Relaxed structures: Fm-3m TiN(100) on R-3m SmSI(0001)

12 cells of TiN(100) on 6 of SmSI(0001), with [011] along [1-210]; the film is strained by +3.7% and −3.2% in the plane and +0.2% along its normal. The learned potential PET-MAD placed the film on the substrate, for up to three pairs of terminations. DFT then relaxed up to 6 Å on each side of the interface, with the rest of the substrate held and the rest of the film rigid, and the same atoms of each slab alone.

The interface (24 I, 72 N, 24 S, 24 Sm and 72 Ti atoms), relaxed in r2SCAN+rVV10:
216
Lattice="-9.1134 0 0 2.2784 -11.8387 0 0 0 46.08" pbc="T T F"
I -4.557 -7.891 7.023
I 0 -7.891 7.023
I -6.835 -3.945 7.023
I -2.279 -3.945 7.023
I -4.557 0.001 7.023
I 0 0.001 7.023
Sm -6.836 -9.208 8.966
Sm -2.28 -9.208 8.966
Sm -4.558 -5.262 8.966
Sm -0.001 -5.262 8.966
Sm -6.836 -1.315 8.966
Sm -2.28 -1.315 8.966
S -4.556 -10.523 9.684
S 0.001 -10.523 9.684
S -6.834 -6.576 9.684
S -2.277 -6.576 9.684
S -4.556 -2.63 9.684
S 0.001 -2.63 9.684
S -6.835 -9.208 11.694
S -2.278 -9.208 11.694
S -4.557 -5.262 11.694
S 0 -5.262 11.694
S -6.835 -1.315 11.694
S -2.278 -1.315 11.694
Sm -4.557 -10.523 12.455
Sm 0 -10.523 12.455
Sm -6.835 -6.577 12.455
Sm -2.278 -6.577 12.455
Sm -4.557 -2.631 12.455
Sm 0 -2.631 12.455
I -4.557 -7.892 14.457
I 0 -7.892 14.457
I -6.835 -3.946 14.457
I -2.278 -3.946 14.457
I -4.557 0 14.457
I 0 0 14.457
I -6.835 -9.208 17.773
I -2.278 -9.208 17.773
I -4.557 -5.262 17.773
I 0 -5.262 17.773
I -6.835 -1.315 17.773
I -2.278 -1.315 17.773
Sm -4.557 -10.523 19.776
Sm 0 -10.523 19.776
Sm -6.835 -6.577 19.776
Sm -2.278 -6.577 19.776
Sm -4.557 -2.631 19.776
Sm 0 -2.631 19.776
S -4.557 -7.892 20.538
S 0 -7.892 20.538
S -6.835 -3.946 20.538
S -2.278 -3.946 20.538
S -4.557 0 20.538
S 0 0 20.538
S -4.551 -10.525 22.614
S -0.011 -10.534 22.602
S -6.83 -6.581 22.617
S -2.286 -6.587 22.637
S -4.554 -2.622 22.625
S -0.005 -2.63 22.595
Sm -2.277 -11.834 23.312
Sm -4.563 -7.901 23.308
Sm 0.006 -7.901 23.299
Sm -6.84 -3.939 23.3
Sm -2.273 -3.943 23.306
Sm -0.002 0 23.297
I -6.866 -9.252 25.312
I 0.028 -5.227 25.309
I -2.249 -9.255 25.364
I -4.585 -5.192 25.364
I -6.9 -1.31 25.366
I -2.215 -1.327 25.366
N -6.721 -11.635 28.45
N -3.68 -11.634 28.465
N -0.652 -11.634 28.467
N -6.527 -8.672 28.513
N -3.508 -8.675 28.489
N -0.448 -8.673 28.471
N -6.354 -5.731 28.473
N -3.294 -5.73 28.489
N -0.275 -5.732 28.516
N -6.15 -2.772 28.469
N -3.123 -2.773 28.468
N -0.081 -2.771 28.45
Ti -5.111 -10.159 28.62
Ti -2.074 -10.154 28.594
Ti 0.972 -10.157 28.609
Ti -4.923 -7.202 28.63
Ti -1.879 -7.203 28.631
Ti 1.155 -7.202 28.635
Ti -4.729 -4.251 28.596
Ti -7.775 -4.249 28.612
Ti -1.691 -4.247 28.622
Ti -7.572 -1.284 28.576
Ti -4.54 -1.284 28.609
Ti -1.509 -1.284 28.577
Ti -6.729 -11.654 30.612
Ti -3.685 -11.643 30.618
Ti -0.644 -11.639 30.612
N -5.111 -10.166 30.595
N -2.072 -10.166 30.589
N 0.967 -10.165 30.591
Ti -6.533 -8.684 30.637
Ti -3.494 -8.685 30.631
Ti -0.461 -8.69 30.631
N -4.92 -7.204 30.603
N -1.882 -7.202 30.603
N 1.156 -7.203 30.606
Ti -6.341 -5.716 30.632
Ti -3.309 -5.721 30.633
Ti -0.269 -5.722 30.639
N -7.77 -4.241 30.592
N -4.73 -4.24 30.59
N -1.691 -4.24 30.596
Ti -6.158 -2.766 30.614
Ti -3.118 -2.764 30.618
Ti -0.074 -2.751 30.613
N -7.576 -1.283 30.579
N -4.54 -1.283 30.587
N -1.505 -1.284 30.579
N -6.722 -11.642 32.735
N -3.686 -11.643 32.737
N -0.648 -11.644 32.736
Ti -5.109 -10.164 32.69
Ti -2.07 -10.162 32.688
Ti 0.964 -10.166 32.688
N -6.534 -8.684 32.747
N -3.495 -8.683 32.744
N -0.458 -8.684 32.742
Ti -4.919 -7.201 32.694
Ti -1.883 -7.205 32.694
Ti 1.156 -7.203 32.696
N -6.344 -5.722 32.743
N -3.307 -5.722 32.744
N -0.268 -5.721 32.747
Ti -7.766 -4.24 32.688
Ti -4.732 -4.243 32.688
Ti -1.693 -4.241 32.691
N -6.154 -2.762 32.736
N -3.116 -2.761 32.737
N -0.079 -2.763 32.735
Ti -7.58 -1.285 32.683
Ti -4.54 -1.283 32.685
Ti -1.5 -1.282 32.683
Ti -6.725 -11.642 34.842
Ti -3.687 -11.642 34.842
Ti -0.649 -11.642 34.842
N -5.107 -10.161 34.812
N -2.069 -10.161 34.812
N 0.968 -10.161 34.812
Ti -6.535 -8.682 34.842
Ti -3.497 -8.682 34.842
Ti -0.459 -8.682 34.842
N -4.917 -7.202 34.812
N -1.879 -7.202 34.812
N 1.158 -7.202 34.812
Ti -6.345 -5.723 34.842
Ti -3.307 -5.723 34.842
Ti -0.269 -5.723 34.842
N -7.765 -4.242 34.812
N -4.728 -4.242 34.812
N -1.69 -4.242 34.812
Ti -6.155 -2.763 34.842
Ti -3.117 -2.763 34.842
Ti -0.079 -2.763 34.842
N -7.575 -1.282 34.812
N -4.538 -1.282 34.812
N -1.5 -1.282 34.812
N -6.72 -11.641 36.943
N -3.682 -11.641 36.943
N -0.644 -11.641 36.943
Ti -5.108 -10.161 36.922
Ti -2.071 -10.161 36.922
Ti 0.967 -10.161 36.922
N -6.53 -8.681 36.943
N -3.492 -8.681 36.943
N -0.454 -8.681 36.943
Ti -4.919 -7.201 36.922
Ti -1.881 -7.201 36.922
Ti 1.157 -7.201 36.922
N -6.34 -5.721 36.943
N -3.302 -5.721 36.943
N -0.264 -5.721 36.943
Ti -7.767 -4.242 36.922
Ti -4.729 -4.242 36.922
Ti -1.691 -4.242 36.922
N -6.15 -2.762 36.943
N -3.112 -2.762 36.943
N -0.074 -2.762 36.943
Ti -7.577 -1.282 36.922
Ti -4.539 -1.282 36.922
Ti -1.501 -1.282 36.922
Ti -6.721 -11.642 38.922
Ti -3.683 -11.642 38.922
Ti -0.645 -11.642 38.922
Ti -6.531 -8.682 38.922
Ti -3.493 -8.682 38.922
Ti -0.455 -8.682 38.922
Ti -6.341 -5.722 38.922
Ti -3.303 -5.722 38.922
Ti -0.265 -5.722 38.922
Ti -6.151 -2.763 38.922
Ti -3.113 -2.763 38.922
Ti -0.075 -2.763 38.922
N -5.103 -10.158 39.107
N -2.065 -10.158 39.107
N 0.973 -10.158 39.107
N -4.913 -7.199 39.107
N -1.875 -7.199 39.107
N 1.163 -7.199 39.107
N -7.761 -4.239 39.107
N -4.723 -4.239 39.107
N -1.685 -4.239 39.107
N -7.571 -1.279 39.107
N -4.533 -1.279 39.107
N -1.495 -1.279 39.107

The strained slab of Fm-3m TiN(100) alone (72 N and 72 Ti atoms), relaxed in r2SCAN+rVV10:
144
Lattice="-9.1134 0 0 2.2784 -11.8387 0 0 0 24" pbc="T T F"
N -6.723 -11.643 6.677
N -3.685 -11.642 6.677
N -0.647 -11.642 6.677
N -6.533 -8.683 6.677
N -3.495 -8.683 6.677
N -0.457 -8.683 6.677
N -6.343 -5.723 6.677
N -3.305 -5.723 6.677
N -0.268 -5.723 6.677
N -6.153 -2.764 6.677
N -3.115 -2.763 6.677
N -0.078 -2.763 6.677
Ti -5.109 -10.163 6.854
Ti -2.072 -10.163 6.854
Ti 0.966 -10.163 6.854
Ti -4.919 -7.203 6.854
Ti -1.881 -7.203 6.854
Ti 1.156 -7.203 6.854
Ti -7.768 -4.244 6.854
Ti -4.73 -4.244 6.854
Ti -1.692 -4.244 6.854
Ti -7.578 -1.284 6.854
Ti -4.54 -1.284 6.854
Ti -1.502 -1.284 6.854
N -5.109 -10.162 8.826
N -2.071 -10.162 8.826
N 0.966 -10.163 8.826
N -4.92 -7.203 8.826
N -1.881 -7.203 8.826
N 1.157 -7.203 8.826
N -7.767 -4.243 8.826
N -4.729 -4.243 8.826
N -1.692 -4.243 8.826
N -7.577 -1.284 8.826
N -4.54 -1.284 8.826
N -1.501 -1.283 8.826
Ti -6.723 -11.642 8.863
Ti -3.685 -11.642 8.864
Ti -0.648 -11.643 8.864
Ti -6.533 -8.683 8.863
Ti -3.495 -8.682 8.863
Ti -0.457 -8.682 8.863
Ti -6.343 -5.722 8.864
Ti -3.306 -5.723 8.863
Ti -0.268 -5.723 8.864
Ti -6.153 -2.764 8.863
Ti -3.115 -2.763 8.864
Ti -0.078 -2.763 8.864
Ti -5.109 -10.163 10.918
Ti -2.071 -10.163 10.918
Ti 0.967 -10.162 10.918
Ti -4.918 -7.202 10.918
Ti -1.881 -7.203 10.918
Ti 1.157 -7.203 10.918
Ti -7.767 -4.243 10.918
Ti -4.73 -4.244 10.918
Ti -1.691 -4.243 10.918
Ti -7.576 -1.283 10.918
Ti -4.539 -1.283 10.918
Ti -1.501 -1.284 10.918
N -6.723 -11.643 10.975
N -3.684 -11.642 10.975
N -0.646 -11.642 10.975
N -6.532 -8.682 10.975
N -3.495 -8.683 10.975
N -0.457 -8.683 10.975
N -6.343 -5.723 10.975
N -3.304 -5.722 10.975
N -0.267 -5.723 10.975
N -6.153 -2.763 10.975
N -3.116 -2.764 10.975
N -0.077 -2.763 10.975
N -5.107 -10.162 13.045
N -2.069 -10.162 13.045
N 0.969 -10.162 13.045
N -4.917 -7.202 13.045
N -1.879 -7.202 13.045
N 1.159 -7.202 13.045
N -7.765 -4.242 13.045
N -4.727 -4.242 13.045
N -1.689 -4.242 13.045
N -7.575 -1.283 13.045
N -4.537 -1.283 13.045
N -1.5 -1.283 13.045
Ti -6.724 -11.642 13.074
Ti -3.687 -11.642 13.074
Ti -0.649 -11.642 13.074
Ti -6.534 -8.683 13.074
Ti -3.497 -8.683 13.074
Ti -0.459 -8.683 13.074
Ti -6.345 -5.723 13.074
Ti -3.307 -5.723 13.074
Ti -0.269 -5.723 13.074
Ti -6.155 -2.763 13.074
Ti -3.117 -2.763 13.074
Ti -0.079 -2.763 13.074
N -6.719 -11.641 15.175
N -3.682 -11.641 15.175
N -0.644 -11.641 15.175
Ti -5.108 -10.161 15.154
Ti -2.07 -10.161 15.154
Ti 0.967 -10.161 15.154
N -6.529 -8.681 15.175
N -3.492 -8.681 15.175
N -0.454 -8.681 15.175
Ti -4.918 -7.201 15.154
Ti -1.881 -7.201 15.154
Ti 1.157 -7.201 15.154
N -6.34 -5.721 15.175
N -3.302 -5.721 15.175
N -0.264 -5.721 15.175
Ti -7.766 -4.242 15.154
Ti -4.728 -4.242 15.154
Ti -1.691 -4.242 15.154
N -6.15 -2.762 15.175
N -3.112 -2.762 15.175
N -0.074 -2.762 15.175
Ti -7.576 -1.282 15.154
Ti -4.539 -1.282 15.154
Ti -1.501 -1.282 15.154
Ti -6.72 -11.642 17.154
Ti -3.682 -11.642 17.154
Ti -0.645 -11.642 17.154
Ti -6.53 -8.682 17.154
Ti -3.493 -8.682 17.154
Ti -0.455 -8.682 17.154
Ti -6.34 -5.722 17.154
Ti -3.303 -5.722 17.154
Ti -0.265 -5.722 17.154
Ti -6.151 -2.763 17.154
Ti -3.113 -2.763 17.154
Ti -0.075 -2.763 17.154
N -5.102 -10.159 17.339
N -2.064 -10.159 17.339
N 0.973 -10.159 17.339
N -4.912 -7.199 17.339
N -1.875 -7.199 17.339
N 1.163 -7.199 17.339
N -7.76 -4.239 17.339
N -4.723 -4.239 17.339
N -1.685 -4.239 17.339
N -7.571 -1.28 17.339
N -4.533 -1.28 17.339
N -1.495 -1.28 17.339
